Ti2LiAl3 (Cmmm)

Ti2LiAl3 was built from Ti2ZnAl3 (Cmmm; itself a constructed crystal) by replacing Zn by Li.

Method
The geometry is from r2SCAN (our DFT code, 500 eV cutoff) under symmetry constraints. Values from PBEsol (our DFT code) follow a separate relaxation.

Computing times, on virtual CPUs of a shared AMD EPYC server
Method | k-points | One run
r2SCAN (our DFT code) | 10×10×9 | 54 s on 1 CPU
PBEsol (our DFT code) | 10×10×9 | 30 s on 1 CPU
MS-B86bl (VASP) | 10×10×9 | not given
TPSS (VASP) | 10×10×9 | not given
HSE06 (our DFT code) | 8×8×7 | 30 s on 4 CPUs
One run is the wall time to compute the 6-atom cell from scratch, at fixed geometry with those k-points, plus any analysis of its bands, orbitals and charges, which differs between methods.

The plasma energy is the unscreened one, from the bands' slopes on the Fermi surface, which was sampled on a fine grid of its own, and not on the k-mesh. It is not the plasmon's energy, which is shifted by transitions between bands. Among metals that have been measured, Drude fits to optical data mostly come within 10% of such values for simple and noble metals. They are up to about 40% lower for transition metals and their compounds, and lower still for strongly correlated ones. The mean over directions is a root mean square. The resistivity is only the part that phonons cause in a perfect, ordered crystal, by the Boltzmann equation with harmonic phonons and no thermal expansion. In tests, half of 74 compounds measured 1.1 to 2 times r2SCAN's value, or 1.2 to 2.1 times PBEsol's, in part from their defects. A quarter measured more, carbides often several times as much, and a few about a third less than was computed. The mean over directions is the inverse of the mean conductivity, and is near a polycrystal's value.

Structure
The crystal is orthorhombic (Cmmm). Its primitive cell in extended XYZ format, in Å:
6
Lattice="1.8601 -6.2345 0 1.8601 6.2345 0 0 0 4.0928" pbc="T T T"
Al 0 0 0
Al 1.86 -4.095 2.046
Al 1.86 4.095 2.046
Ti 1.86 -2.045 0
Ti 1.86 2.045 0
Li 1.86 0 2.046

Properties
Method | Formation energy (eV/atom) | Volume per atom (Å³) | Resistivity from phonons at 300 K (mean over directions), in μΩ cm | Drude plasma energy (mean over directions), in eV
r2SCAN | −0.336 | 15.82 | 16.2 | 3.74
PBEsol | −0.312 | 15.58 | 17.3 | 3.64

It has no band gap in r2SCAN, and the states at the Fermi level are mainly Ti d. It has none in HSE06 either.

Stability
At 0 K, r2SCAN finds no imaginary vibration in a supercell of 288 atoms.